Relaxed point defects in AsS2ClZn4 (I-4)

Each is one defect in a periodic cell, named by the atoms that it adds and removes. Nearby atoms may have rearranged, and its site needn't be the most stable one. Unless it was free, the lattice is the bulk crystal's, which may come from another functional.

As in place of one Zn atom (As7Cl6S12Zn23, charge +1), relaxed in r2SCAN:
48
Lattice="2.7921 -8.3764 -5.4689 2.7921 8.3764 -5.4689 8.3764 -2.7921 5.4689" pbc="T T T"
S 5.614 -2.785 -8.237
Cl 8.707 -0.468 -7.914
Zn 4.193 -4.001 -6.854
Zn 6.866 -1.625 -6.652
Zn 4.303 1.447 -6.743
As 2.829 -8.225 -5.456
S 5.432 -5.532 -5.511
S 5.605 -0.024 -5.499
As 2.828 2.808 -5.515
As 8.352 -2.913 -5.381
S 11.142 -0.041 -5.426
Zn 12.714 -4.232 -4.162
Zn 4.07 -1.251 -4.231
Zn 9.597 -1.298 -4.197
Zn 7.075 1.287 -4.229
Zn 4.113 4.303 -4.229
Zn 7.033 -4.385 -4.133
As 4.225 -6.876 -3.994
S 2.683 -5.526 -2.84
Cl 5.537 -2.785 -2.756
S 2.781 0.037 -2.766
S 8.329 -5.66 -2.713
Cl 11.205 -2.798 -2.742
S 8.372 0.042 -2.746
Cl 5.566 2.801 -2.714
Zn 9.641 -9.782 -1.321
Zn 7.057 -6.977 -1.257
Zn 4.059 -4.284 -1.299
Zn 9.566 -4.306 -1.282
Zn 7.092 -1.221 -1.275
Zn 4.053 1.291 -1.288
Zn 9.668 1.308 -1.276
Zn 1.609 -1.22 -1.214
Zn 7.146 4.323 -1.224
As 5.562 -5.6 -0.055
As 11.133 -5.527 -0.032
S 2.819 -2.785 -0.007
S 8.347 -2.766 -0.045
As 5.561 0.03 0.001
S 8.453 2.831 0.026
Zn 9.779 -7.013 1.161
Zn 6.887 -4.097 1.206
Zn 9.898 -1.529 1.169
Zn 6.864 1.58 1.211
Zn 4.386 -1.574 1.282
Cl 8.367 0.013 2.706
Cl 8.406 -5.487 2.773
S 5.681 -2.849 2.75

Zn in place of one Cl atom (As6Cl5S12Zn25, charge +3), relaxed in r2SCAN:
48
Lattice="2.7921 -8.3764 -5.4689 2.7921 8.3764 -5.4689 8.3764 -2.7921 5.4689" pbc="T T T"
S 5.58 -2.744 -8.195
Zn 7.099 -1.584 -6.931
Zn 4.255 1.482 -6.933
Zn 4.303 -4.035 -6.715
As 2.828 -8.313 -5.498
S 5.555 -5.499 -5.399
As 8.393 -2.787 -5.418
S 5.602 -0.033 -5.357
As 8.391 2.812 -5.409
Zn 3.936 4.579 -4.38
Zn 7.408 1.029 -4.327
Zn 4.087 -6.828 -4.191
Zn 7.131 -4.323 -4.172
Zn 12.73 -4.219 -4.195
Zn 9.769 -1.301 -4.197
Zn 4.088 1.276 -4.249
Zn 4.178 -1.552 -4.079
Cl 5.597 -8.356 -2.725
S 2.805 -5.574 -2.727
S 8.393 -5.549 -2.69
Cl 11.222 -2.792 -2.71
S 8.509 -0.075 -2.659
S 2.79 0.075 -2.748
Cl 11.186 2.78 -2.678
Cl 5.62 -2.811 -2.647
Zn 9.618 1.469 -1.375
Zn 9.705 -9.801 -1.295
Zn 7.086 -1.294 -1.252
Zn 7.146 -6.83 -1.209
Zn 4.036 -4.361 -1.197
Zn 9.594 -4.285 -1.164
Zn 1.472 -1.351 -1.199
Zn 7.357 4.523 -1.046
Zn 3.822 1.164 -0.95
S 8.398 -8.376 -0.004
As 11.152 -5.571 0.01
S 2.85 -2.756 0.004
S 8.333 -2.773 0.044
As 11.155 0.01 -0.008
As 5.631 0.07 -0.02
S 8.45 2.82 0.057
Zn 9.917 -7.146 1.219
Zn 6.864 -4.043 1.322
Zn 4.353 -1.442 1.279
Zn 9.644 -1.397 1.315
Zn 6.842 1.618 1.261
S 5.623 -2.719 2.746
Cl 8.396 0.08 2.737

Zn in place of one Cl atom (As6Cl5S12Zn25, charge -1), relaxed in r2SCAN:
48
Lattice="2.7921 -8.3764 -5.4689 2.7921 8.3764 -5.4689 8.3764 -2.7921 5.4689" pbc="T T T"
S 5.479 2.781 -8.151
S 5.521 -2.818 -8.08
Zn 4.168 -3.981 -6.595
Zn 6.833 -1.599 -6.581
Zn 4.461 1.487 -6.492
As 8.53 -2.996 -5.7
As 13.947 -2.799 -5.454
As 2.871 2.79 -5.368
S 5.562 5.557 -5.38
S 5.383 -5.532 -5.318
S 5.752 0.016 -5.302
Zn 9.727 -1.426 -4.355
Zn 7.142 -4.352 -4.324
Zn 12.736 -4.351 -4.172
Zn 4.109 -1.208 -4.217
Zn 3.99 -6.897 -4.086
Zn 7.438 1.744 -3.761
Zn 3.731 3.534 -3.288
Cl 5.639 -8.332 -2.779
S 8.411 -5.606 -2.816
Cl 5.68 -2.745 -2.841
S 2.617 -0.088 -2.755
S 8.592 -0.047 -2.827
Cl 11.165 -2.857 -2.734
Cl 11.121 2.752 -2.714
Zn 5.693 2.491 -2.241
Zn 7.37 4.156 -1.63
Zn 7.049 -1.137 -1.471
Zn 3.638 1.562 -1.489
Zn 7.132 -6.914 -1.353
Zn 9.732 -9.845 -1.325
Zn 9.623 -4.269 -1.339
Zn 9.78 1.232 -1.255
Zn 3.912 -4.327 -1.153
Zn 1.513 -1.377 -1.161
As 5.496 0.265 -0.336
S 8.312 -2.683 -0.208
S 8.396 -8.393 -0.055
As 5.638 -5.565 -0.132
S 8.518 2.779 -0.028
As 11.036 -5.494 0.099
Zn 6.784 -3.878 1.002
Zn 4.31 -1.381 0.972
Zn 9.883 -1.624 1.103
Zn 6.879 1.561 1.098
Zn 9.781 -7.078 1.322
S 5.665 -2.596 2.549
Cl 8.32 0.047 2.685

Zn in place of one Cl atom (As6Cl5S12Zn25, charge -3), loosely relaxed in r2SCAN:
48
Lattice="2.7921 -8.3764 -5.4689 2.7921 8.3764 -5.4689 8.3764 -2.7921 5.4689" pbc="T T T"
S 5.506 2.754 -8.151
S 5.427 -2.823 -8.031
Zn 4.134 -4.113 -6.612
Zn 6.725 -1.696 -6.486
Zn 4.39 1.532 -6.496
As 8.528 -2.893 -5.579
S 5.662 -0.036 -5.363
As 2.776 8.293 -5.42
S 5.403 -5.589 -5.321
As 2.961 2.905 -5.236
Zn 7.096 -4.32 -4.342
Zn 9.745 -1.387 -4.263
Zn 12.68 -4.456 -4.212
Zn 4.049 -1.234 -4.202
Zn 4.007 -6.949 -4.098
Zn 7.313 1.317 -3.945
Zn 4.043 3.76 -3.176
Cl 5.667 -8.34 -2.803
S 8.428 -5.564 -2.827
Cl 5.623 -2.79 -2.793
S 2.596 -0.078 -2.788
S 8.711 -0.109 -2.691
Cl 11.117 2.744 -2.736
Cl 11.228 -2.846 -2.645
Zn 5.801 2.303 -2.577
Zn 6.364 4.638 -2.355
Zn 3.74 1.645 -1.627
Zn 7.177 -6.899 -1.388
Zn 9.706 -9.95 -1.29
Zn 9.638 -4.268 -1.311
Zn 7.114 -1.095 -1.332
Zn 4.057 -4.341 -1.213
Zn 1.513 -1.365 -1.23
Zn 9.773 1.276 -1.101
As 5.454 0.24 -0.306
S 8.415 -8.419 -0.059
As 5.656 -5.685 -0.09
S 2.853 -2.787 -0.077
S 8.32 -2.733 -0.112
S 8.42 2.812 -0.072
As 11.038 -5.558 0.091
Zn 4.385 -1.415 0.965
Zn 6.828 1.631 1.007
Zn 6.775 -4.001 1.102
Zn 9.892 -1.523 1.125
Zn 9.789 -7.119 1.331
S 5.635 -2.625 2.561
Cl 8.366 -0.032 2.756

Zn in place of one Cl atom (As6Cl5S12Zn25, charge +2, atomic moments summing to 0.5 μB), relaxed in r2SCAN:
48
Lattice="2.7921 -8.3764 -5.4689 2.7921 8.3764 -5.4689 8.3764 -2.7921 5.4689" pbc="T T T"
S 5.581 -2.765 -8.189
Cl 8.373 0.012 -8.185
S 5.583 2.776 -8.202
Zn 6.964 -1.509 -6.799
Zn 4.329 1.431 -6.822
Zn 4.302 -4.067 -6.713
S 5.573 -5.562 -5.454
S 11.167 -0.006 -5.468
As 2.822 2.722 -5.457
As 8.372 -2.812 -5.448
S 5.582 -0.037 -5.407
As 8.341 2.809 -5.414
Zn 3.963 4.524 -4.344
Zn 4.087 -6.844 -4.208
Zn 7.099 -4.34 -4.197
Zn 12.711 -4.248 -4.185
Zn 4.095 -1.408 -4.158
Zn 9.707 -1.303 -4.215
Zn 7.251 1.13 -4.219
Zn 4.513 1.8 -3.805
S 2.786 0.015 -2.771
S 8.364 -5.581 -2.711
Cl 5.591 -2.8 -2.702
Cl 11.202 -2.786 -2.699
S 8.486 -0.045 -2.668
Cl 11.16 2.778 -2.682
Zn 9.7 -9.804 -1.293
Zn 4.037 -4.332 -1.255
Zn 7.098 -1.313 -1.27
Zn 9.692 1.398 -1.29
Zn 7.111 -6.844 -1.199
Zn 9.623 -4.309 -1.227
Zn 1.498 -1.284 -1.237
Zn 3.971 1.236 -1.143
Zn 7.342 4.505 -1.079
As 11.173 -11.126 -0.017
As 11.144 -5.603 0.003
S 2.816 -2.763 -0.018
S 8.345 -2.808 0.01
As 5.62 0.031 -0.03
S 8.436 2.806 0.045
Zn 9.895 -7.153 1.238
Zn 6.846 1.576 1.249
Zn 6.85 -4.05 1.291
Zn 4.296 -1.45 1.266
Zn 9.754 -1.511 1.285
S 5.615 -2.711 2.726
Cl 8.409 0.022 2.708

Zn in place of one Cl atom (As6Cl5S12Zn25, charge -2, atomic moments summing to 0.5 μB), relaxed in r2SCAN:
48
Lattice="2.7921 -8.3764 -5.4689 2.7921 8.3764 -5.4689 8.3764 -2.7921 5.4689" pbc="T T T"
As 5.595 -0.009 -10.922
S 5.545 -2.856 -8.114
S 5.492 2.79 -8.15
Zn 4.207 -4.006 -6.61
Zn 6.847 -1.645 -6.634
Zn 4.349 1.469 -6.592
As 8.543 -2.85 -5.564
S 5.68 -0.045 -5.454
As 2.856 2.826 -5.392
S 5.589 5.56 -5.408
S 5.426 -5.521 -5.296
Zn 7.148 -4.289 -4.312
Zn 9.735 -1.302 -4.279
Zn 12.761 -4.359 -4.17
Zn 4.104 -1.212 -4.193
Zn 4.006 -6.882 -4.096
Zn 7.151 1.365 -4.056
Zn 3.73 3.452 -3.26
Cl 5.645 -8.326 -2.789
S 8.428 -5.567 -2.814
Cl 5.651 -2.709 -2.795
S 2.637 -0.071 -2.758
S 8.587 -0.023 -2.77
Cl 11.227 -2.827 -2.676
Cl 11.134 2.767 -2.709
Zn 5.817 2.457 -2.446
Zn 7.159 4.22 -1.588
Zn 3.75 1.618 -1.521
Zn 7.149 -6.883 -1.371
Zn 7.077 -1.128 -1.401
Zn 9.732 -9.866 -1.323
Zn 9.631 -4.26 -1.311
Zn 1.54 -1.373 -1.183
Zn 9.704 1.292 -1.196
Zn 3.966 -4.346 -1.135
As 5.494 0.262 -0.295
S 8.427 -8.37 -0.059
As 5.63 -5.64 -0.085
S 8.295 -2.725 -0.143
S 8.486 2.86 -0.005
As 11.07 -5.504 0.084
Zn 4.345 -1.406 0.991
Zn 6.774 -3.973 1.097
Zn 9.887 -1.599 1.106
Zn 6.88 1.603 1.082
Zn 9.814 -7.072 1.317
S 5.652 -2.615 2.586
Cl 8.339 0.067 2.707

Zn in place of one S atom (As6Cl6S11Zn25, charge +2), relaxed in r2SCAN:
48
Lattice="2.7921 -8.3764 -5.4689 2.7921 8.3764 -5.4689 8.3764 -2.7921 5.4689" pbc="T T T"
S 5.539 -2.867 -8.331
Zn 6.937 -1.511 -7.041
Zn 4.466 1.478 -6.865
Zn 4.354 -4.191 -6.815
Zn 4.568 -0.884 -6.239
As 2.867 -2.737 -5.6
S 5.61 -5.588 -5.485
As 8.277 -2.672 -5.504
As 2.905 2.639 -5.501
As 13.905 -2.748 -5.443
S 5.567 5.599 -5.445
Zn 4.074 -6.822 -4.258
Zn 7.115 -4.3 -4.269
Zn 12.62 -4.321 -4.287
Zn 9.617 -1.151 -4.311
Zn 4.1 4.245 -4.292
Zn 7.367 1.635 -3.778
Zn 3.798 -1.67 -3.714
Cl 10.984 -2.842 -2.897
Cl 5.567 -8.347 -2.781
S 8.366 -5.552 -2.767
S 2.819 -5.487 -2.818
Cl 5.549 -2.801 -2.669
S 2.752 -0.001 -2.658
S 8.414 -0.02 -2.672
Cl 5.601 2.79 -2.674
S 8.365 5.569 -2.731
Zn 9.641 -9.866 -1.302
Zn 7.117 -6.854 -1.304
Zn 9.608 -4.223 -1.34
Zn 3.986 -4.298 -1.206
Zn 1.455 -1.27 -1.17
Zn 7.154 -1.25 -1.153
Zn 4.084 1.238 -1.195
Zn 9.738 1.222 -1.194
Zn 7.094 4.379 -1.189
As 5.549 -5.61 -0.064
S 8.371 2.764 -0.06
S 8.402 -8.312 -0.05
S 8.374 -2.831 0.028
As 5.602 -0.008 0.056
Zn 6.81 -4.072 1.228
Zn 9.9 -1.575 1.238
Zn 9.83 -7.022 1.253
Zn 4.315 -1.543 1.266
Zn 6.882 1.547 1.256
Cl 8.417 -5.598 2.716
Cl 8.429 -0.002 2.714

Zn in place of one S atom (As6Cl6S11Zn25, charge +4), loosely relaxed in r2SCAN:
48
Lattice="2.7921 -8.3764 -5.4689 2.7921 8.3764 -5.4689 8.3764 -2.7921 5.4689" pbc="T T T"
S 5.493 -2.766 -8.224
Cl 8.333 0.002 -8.227
Zn 3.791 -1.554 -7.206
Zn 7.265 -1.797 -7.137
Zn 4.053 2.019 -7.093
Zn 4.314 -4.367 -6.747
As 2.868 -2.845 -5.497
As 8.313 2.759 -5.517
S 5.653 -5.616 -5.422
As 8.355 -2.735 -5.352
As 2.795 2.763 -5.336
Zn 12.871 -4.428 -4.608
Zn 9.504 -0.971 -4.373
Zn 4.292 4.193 -4.29
Zn 4.096 -6.828 -4.202
Zn 7.078 -4.302 -4.173
Zn 3.917 -1.666 -3.758
Zn 7.347 1.711 -3.707
S 2.853 -5.381 -2.846
Cl 11.36 -2.567 -2.82
S 8.361 -5.589 -2.724
Cl 5.622 -2.792 -2.654
S 2.903 0.009 -2.704
S 8.354 5.58 -2.7
S 8.413 0.036 -2.641
Cl 5.584 2.878 -2.627
Zn 9.639 -9.867 -1.305
Zn 7.047 -6.88 -1.312
Zn 4.023 -4.232 -1.187
Zn 7.169 -1.257 -1.162
Zn 1.569 -1.228 -1.248
Zn 4.14 1.26 -1.168
Zn 9.699 1.287 -1.166
Zn 7.16 4.417 -1.115
Zn 9.36 -4.475 -1.028
S 8.378 -8.315 -0.077
As 0.06 0.105 -0.077
S 2.806 -2.72 0.047
S 8.358 2.781 0
S 8.352 -2.821 0.1
As 5.651 0.001 0.059
Zn 9.68 -7.057 1.304
Zn 6.754 -4.064 1.255
Zn 9.924 -1.651 1.284
Zn 4.373 -1.51 1.275
Zn 6.897 1.516 1.313
Cl 8.422 -5.607 2.745
Cl 8.443 0.001 2.734

Zn in place of one S atom (As6Cl6S11Zn25, charge -2), relaxed in r2SCAN:
48
Lattice="2.7921 -8.3764 -5.4689 2.7921 8.3764 -5.4689 8.3764 -2.7921 5.4689" pbc="T T T"
Zn 4.938 1.89 -8.65
S 5.501 -2.56 -8.241
Cl 8.392 -0.202 -8.211
Zn 4.265 -3.898 -6.823
Zn 6.848 -1.455 -6.69
Zn 4.625 1.564 -6.36
S 5.752 -5.384 -5.824
As 8.406 -2.777 -5.526
As 8.232 2.78 -5.459
S 5.549 5.558 -5.475
As 2.788 -8.041 -5.297
As 2.845 2.769 -5.313
S 5.611 -0.164 -5.139
Zn 4.178 -6.024 -4.327
Zn 12.575 -4.096 -4.252
Zn 9.682 -1.238 -4.287
Zn 7.089 -4.221 -4.238
Zn 3.96 4.533 -4.239
Zn 7.199 1.172 -4.093
Zn 4.02 -1.423 -4.024
S 8.267 -5.586 -2.775
Cl 10.914 -2.893 -2.791
S 8.369 5.539 -2.783
Cl 5.713 -2.796 -2.711
Cl 5.709 2.709 -2.681
S 2.708 -0.04 -2.649
S 8.516 -0.045 -2.647
Cl 11.021 2.927 -2.61
Zn 4.115 -5.737 -1.938
Zn 6.897 -6.881 -1.356
Zn 9.573 -9.91 -1.314
Zn 9.564 -4.31 -1.301
Zn 7.096 -1.305 -1.27
Zn 4.139 1.258 -1.344
Zn 7.11 4.266 -1.285
Zn 9.813 1.301 -1.227
Zn 1.533 -1.141 -0.902
S 8.231 -8.361 -0.255
As 11.078 -5.557 0.003
S 8.347 -2.812 0.034
As 5.571 -0.029 0.013
S 8.408 2.796 0.007
Zn 10.008 -7.404 1.014
Zn 6.857 -4.142 1.24
Zn 4.228 -1.575 1.238
Zn 6.826 1.56 1.228
Zn 9.858 -1.543 1.31
Cl 8.326 0.072 2.703

Zn in place of one S atom (As6Cl6S11Zn25, charge -4), relaxed in r2SCAN:
48
Lattice="2.7921 -8.3764 -5.4689 2.7921 8.3764 -5.4689 8.3764 -2.7921 5.4689" pbc="T T T"
Zn 4.988 1.554 -8.695
S 5.48 -2.606 -8.224
Cl 8.424 -0.157 -8.19
Zn 4.27 -3.945 -6.755
Zn 6.816 -1.401 -6.734
Zn 4.689 1.687 -6.373
S 5.744 -5.466 -5.783
As 8.377 -2.756 -5.571
As 2.838 -8.149 -5.415
S 5.565 5.565 -5.402
As 2.803 2.749 -5.298
S 5.664 -0.112 -5.138
Zn 7.122 -4.257 -4.274
Zn 12.608 -4.132 -4.309
Zn 9.707 -1.23 -4.35
Zn 4.035 -1.384 -4.168
Zn 7.305 1.269 -4.201
Zn 3.97 4.483 -4.215
Zn 4.376 -6.105 -3.955
Cl 10.827 -3.002 -2.875
S 8.281 -5.63 -2.796
Cl 5.781 -2.786 -2.753
S 2.754 -0.084 -2.695
S 8.524 -0.022 -2.705
Cl 5.707 2.775 -2.715
Cl 10.981 2.863 -2.641
Zn 3.439 -5.037 -1.89
Zn 4.139 1.244 -1.385
Zn 9.587 -4.384 -1.298
Zn 7.128 -1.316 -1.325
Zn 7.118 4.309 -1.315
Zn 9.548 -9.89 -1.242
Zn 6.928 -6.866 -1.238
Zn 9.792 1.27 -1.223
Zn 1.44 -1.326 -1.076
As 5.351 -5.473 -0.184
S 8.325 -8.292 -0.125
As 11.059 -5.639 0.048
S 8.356 -2.839 -0.008
As 5.588 -0.046 -0.043
S 8.377 2.787 -0.031
Zn 6.778 -4.2 1.184
Zn 6.838 1.516 1.213
Zn 9.869 -1.616 1.28
Zn 4.228 -1.529 1.261
Zn 10.247 -7.29 1.662
S 5.601 -2.794 2.68
Cl 8.295 0.086 2.703

Zn in place of one S atom (As6Cl6S11Zn25, charge +3, atomic moments summing to 0.6 μB), relaxed in r2SCAN:
48
Lattice="2.7921 -8.3764 -5.4689 2.7921 8.3764 -5.4689 8.3764 -2.7921 5.4689" pbc="T T T"
S 5.54 -2.818 -8.293
Zn 7.143 -1.645 -7.113
Zn 4.191 1.623 -7.007
Zn 4.345 -4.232 -6.817
Zn 4.459 -1.01 -6.433
S 5.611 -5.582 -5.469
As 8.325 2.761 -5.528
As 8.331 -2.696 -5.427
As 2.855 2.662 -5.395
S 5.568 5.6 -5.443
Zn 12.675 -4.344 -4.374
Zn 4.077 -6.832 -4.264
Zn 9.635 -1.083 -4.333
Zn 4.157 4.246 -4.255
Zn 7.088 -4.295 -4.225
Zn 7.372 1.64 -3.761
Zn 3.832 -1.679 -3.738
Cl 11.066 -2.764 -2.854
Cl 5.566 -8.345 -2.782
S 2.804 -5.497 -2.827
S 8.377 -5.546 -2.759
Cl 5.558 -2.816 -2.677
S 2.789 -0.022 -2.659
S 8.427 -0.021 -2.671
Cl 5.605 2.814 -2.656
S 8.354 5.569 -2.719
Zn 9.634 -9.866 -1.308
Zn 7.113 -6.833 -1.299
Zn 9.56 -4.222 -1.3
Zn 3.963 -4.315 -1.2
Zn 1.472 -1.272 -1.185
Zn 7.147 -1.249 -1.158
Zn 9.73 1.223 -1.193
Zn 4.089 1.252 -1.186
Zn 7.11 4.364 -1.174
As 11.239 -5.538 -0.155
S 8.43 -8.279 -0.066
As 11.132 -11.111 -0.009
S 8.357 -2.82 0.049
S 8.379 2.751 -0.047
As 5.606 -0.001 0.059
Zn 6.781 -4.062 1.231
Zn 9.801 -7.007 1.295
Zn 4.334 -1.555 1.253
Zn 9.87 -1.614 1.299
Zn 6.89 1.54 1.273
Cl 8.42 -5.609 2.727
Cl 8.431 0.002 2.728

Zn in place of one S atom (As6Cl6S11Zn25, charge -1, atomic moments summing to 0.5 μB), relaxed in r2SCAN:
48
Lattice="2.7921 -8.3764 -5.4689 2.7921 8.3764 -5.4689 8.3764 -2.7921 5.4689" pbc="T T T"
Zn 5.094 1.992 -8.698
S 5.459 -2.626 -8.198
Cl 8.41 -0.148 -8.198
Zn 4.256 -4.009 -6.762
Zn 6.802 -1.47 -6.694
Zn 4.416 1.584 -6.487
S 5.825 -5.452 -5.817
As 8.391 -2.775 -5.55
As 8.192 2.789 -5.506
S 5.527 5.594 -5.446
S 5.527 -0.102 -5.266
As 2.765 2.809 -5.327
As 2.748 -8.028 -5.248
Zn 4.464 -6.382 -4.295
Zn 9.631 -1.264 -4.262
Zn 7.136 -4.245 -4.235
Zn 12.565 -4.121 -4.173
Zn 7.111 1.191 -4.16
Zn 3.934 4.533 -4.24
Zn 4.029 -1.422 -4.054
S 8.301 -5.611 -2.755
Cl 10.974 2.747 -2.784
Cl 10.918 -2.932 -2.73
Cl 5.715 -2.807 -2.748
S 2.739 -0.03 -2.653
S 8.423 -0.041 -2.7
Cl 5.714 2.741 -2.735
Zn 4.286 -5.42 -2.085
Zn 4.244 1.258 -1.416
Zn 9.62 -9.825 -1.327
Zn 6.947 -6.87 -1.293
Zn 7.109 -1.337 -1.265
Zn 9.703 1.279 -1.257
Zn 7.133 4.303 -1.3
Zn 9.608 -4.398 -1.233
Zn 1.675 -0.974 -0.785
S 8.24 -8.374 -0.15
S 8.373 -2.841 0.024
As 5.591 -0.05 0.007
S 8.405 2.83 -0.002
As 11.097 -5.682 0.1
Zn 6.806 -4.114 1.165
Zn 6.829 1.564 1.2
Zn 9.67 -7.176 1.289
Zn 4.248 -1.574 1.257
Zn 9.856 -1.559 1.313
S 5.632 -2.813 2.697
Cl 8.316 0.032 2.734

Zn in place of one S atom (As6Cl6S11Zn25, charge -3, atomic moments summing to 0.5 μB), loosely relaxed in r2SCAN:
48
Lattice="2.7921 -8.3764 -5.4689 2.7921 8.3764 -5.4689 8.3764 -2.7921 5.4689" pbc="T T T"
Zn 5.051 1.523 -8.692
S 5.479 -2.579 -8.227
Cl 8.447 -0.192 -8.196
Zn 4.287 -3.914 -6.746
Zn 6.793 -1.404 -6.686
Zn 4.64 1.607 -6.39
S 5.77 -5.432 -5.782
As 8.382 -2.745 -5.546
S 5.538 5.564 -5.468
As 2.788 -8.1 -5.391
As 2.817 2.771 -5.348
S 5.621 -0.131 -5.099
Zn 12.569 -4.097 -4.254
Zn 9.682 -1.205 -4.317
Zn 3.936 4.524 -4.252
Zn 7.131 -4.23 -4.223
Zn 7.236 1.268 -4.165
Zn 4.417 -6.217 -4.104
Zn 4.015 -1.412 -4.089
S 8.299 -5.609 -2.765
Cl 10.833 -2.974 -2.83
Cl 5.749 -2.809 -2.73
S 2.727 -0.041 -2.673
S 8.495 -0.008 -2.691
Cl 5.697 2.747 -2.712
Cl 11.025 2.908 -2.628
Zn 3.696 -5.346 -1.951
Zn 4.161 1.264 -1.384
Zn 9.54 -9.85 -1.295
Zn 6.931 -6.865 -1.283
Zn 7.115 -1.307 -1.307
Zn 9.792 1.312 -1.256
Zn 7.112 4.314 -1.307
Zn 9.595 -4.359 -1.25
Zn 1.472 -1.238 -1.035
S 8.304 -8.294 -0.142
As 5.388 -5.511 -0.131
S 8.357 -2.808 0.016
As 5.58 -0.037 -0.023
S 8.386 2.81 -0.024
As 11.059 -5.648 0.077
Zn 6.796 -4.142 1.179
Zn 4.208 -1.55 1.224
Zn 6.826 1.552 1.212
Zn 9.858 -1.544 1.297
Zn 10.162 -7.446 1.438
S 5.583 -2.792 2.673
Cl 8.315 0.068 2.691

Zn in place of one As atom (As5Cl6S12Zn25, charge +1), relaxed in r2SCAN:
48
Lattice="2.7921 -8.3764 -5.4689 2.7921 8.3764 -5.4689 8.3764 -2.7921 5.4689" pbc="T T T"
Zn 5.703 -0.132 -10.643
S 5.456 -2.468 -8.43
Zn 4.226 -3.89 -6.882
Zn 6.769 -1.483 -6.738
Zn 4.425 1.59 -6.716
Zn 11.911 -2.12 -6.079
S 5.652 -5.357 -5.619
As 8.36 -2.76 -5.543
As 8.376 2.787 -5.457
S 11.174 -0.064 -5.373
S 5.537 0.004 -5.448
Zn 3.855 4.52 -4.409
Zn 4.536 -6.883 -4.322
Zn 12.15 -4.175 -4.306
Zn 7.125 -4.227 -4.181
Zn 3.967 -1.192 -4.191
Zn 9.525 -1.22 -4.171
Zn 7.091 1.245 -4.242
S 2.938 -5.767 -2.897
Cl 5.562 2.8 -2.806
S 8.341 -5.567 -2.711
Cl 5.543 -2.797 -2.722
Cl 11.005 -2.791 -2.692
S 8.229 -0.038 -2.691
S 2.775 0.168 -2.722
Cl 11.098 2.697 -2.738
Cl 5.683 -8.364 -2.625
S 8.419 5.449 -2.64
Zn 9.634 1.276 -1.372
Zn 4.155 1.503 -1.378
Zn 4.106 -4.353 -1.349
Zn 6.942 4.16 -1.343
Zn 7.137 -6.889 -1.204
Zn 9.531 -4.278 -1.165
Zn 6.957 -1.306 -1.185
Zn 2.406 -0.605 -0.57
As 11.157 0.009 -0.089
S 8.203 2.664 -0.065
As 11.12 -5.542 0.027
S 2.834 -2.805 0.01
As 5.402 0.013 0.037
S 8.299 -2.746 0.082
Zn 9.947 -7.163 1.267
Zn 6.949 -4.187 1.339
Zn 9.807 -1.391 1.264
Zn 6.793 1.432 1.345
Zn 4.385 -1.648 1.388
Cl 8.455 0.119 2.714

Zn in place of one As atom (As5Cl6S12Zn25, charge -1), relaxed in r2SCAN:
48
Lattice="2.7921 -8.3764 -5.4689 2.7921 8.3764 -5.4689 8.3764 -2.7921 5.4689" pbc="T T T"
S 5.544 -2.515 -8.423
Cl 8.488 -0.076 -8.15
Zn 4.348 -3.905 -6.986
Zn 6.922 -1.5 -6.808
Zn 4.359 1.535 -6.759
Zn 12.012 -1.979 -5.796
S 5.681 -5.358 -5.674
As 8.416 -2.811 -5.515
S 5.611 -0.016 -5.529
As 2.83 2.783 -5.476
As 8.433 2.753 -5.445
S 11.075 0.049 -5.304
S 5.795 5.461 -5.333
Zn 3.663 -6.213 -4.858
Zn 12.566 -4.233 -4.699
Zn 4.069 -1.25 -4.296
Zn 4.007 4.439 -4.301
Zn 7.16 -4.314 -4.223
Zn 7.063 1.279 -4.224
Zn 9.565 -1.283 -4.125
S 2.835 -0.055 -2.751
Cl 5.577 2.717 -2.751
S 8.38 -5.617 -2.73
S 2.808 -5.505 -2.743
Cl 5.621 -2.817 -2.732
S 8.251 -0.043 -2.707
Cl 11.14 2.713 -2.736
Cl 11.002 -2.702 -2.597
S 8.52 5.55 -2.56
Zn 7.078 -6.939 -1.293
Zn 4.166 -4.355 -1.275
Zn 9.641 1.184 -1.303
Zn 7.061 4.196 -1.342
Zn 9.607 -4.288 -1.227
Zn 7.04 -1.308 -1.172
Zn 4.002 1.246 -1.211
Zn 1.756 -1.386 -1.047
As 11.182 -5.614 -0.056
Zn 0.271 0.052 -0.095
S 8.272 2.637 -0.103
S 8.358 -2.796 0.071
As 5.511 -0.038 0.078
Zn 9.835 -7.02 1.316
Zn 6.878 -4.102 1.337
Zn 9.915 -1.512 1.287
Zn 6.883 1.42 1.311
Zn 4.402 -1.57 1.473
Cl 8.528 0.094 2.649

Zn in place of one As atom (As5Cl6S12Zn25, charge -3), relaxed in r2SCAN:
48
Lattice="2.7921 -8.3764 -5.4689 2.7921 8.3764 -5.4689 8.3764 -2.7921 5.4689" pbc="T T T"
S 5.646 -2.757 -8.165
Cl 8.511 -0.106 -8.018
Zn 4.368 1.586 -6.752
Zn 4.363 -4.049 -6.717
Zn 6.955 -1.523 -6.713
S 5.558 -5.576 -5.489
S 5.614 0 -5.509
As 8.419 -2.809 -5.397
S 11.06 0.073 -5.357
S 5.655 5.491 -5.392
Zn 3.487 -7.502 -4.809
Zn 7.104 -4.416 -4.303
Zn 4.078 -1.249 -4.266
Zn 13.156 -3.882 -4.246
Zn 7.061 1.304 -4.196
Zn 4.035 4.338 -4.202
Zn 9.635 -1.27 -4.097
Cl 10.96 2.561 -2.891
S 2.817 -5.658 -2.838
S 2.899 0.034 -2.778
Cl 5.585 2.755 -2.755
S 8.363 -5.606 -2.724
Cl 5.569 -2.784 -2.726
S 8.281 0.003 -2.688
Cl 10.97 -2.683 -2.562
Zn 7.062 -6.881 -1.262
Zn 3.969 -4.386 -1.322
Zn 4.062 1.384 -1.289
Zn 9.604 -4.287 -1.231
Zn 7.004 -1.289 -1.219
Zn 9.609 1.308 -1.238
Zn 7.313 4.424 -1.107
Zn 10.009 -9.558 -0.773
Zn 1.896 -0.851 -0.658
As 5.534 -5.577 -0.041
As 11.148 -5.593 -0.004
S 8.315 -2.789 0.044
As 5.489 0.009 0.03
As 11.168 -0.001 -0.013
S 8.39 2.786 0.057
Zn 6.867 1.525 1.202
Zn 9.865 -7.092 1.326
Zn 6.764 -4.07 1.272
Zn 9.902 -1.531 1.276
Zn 4.284 -1.551 1.351
Cl 8.507 0.174 2.575
S 5.639 -2.742 2.776
Zn 7.959 -3.417 4.355
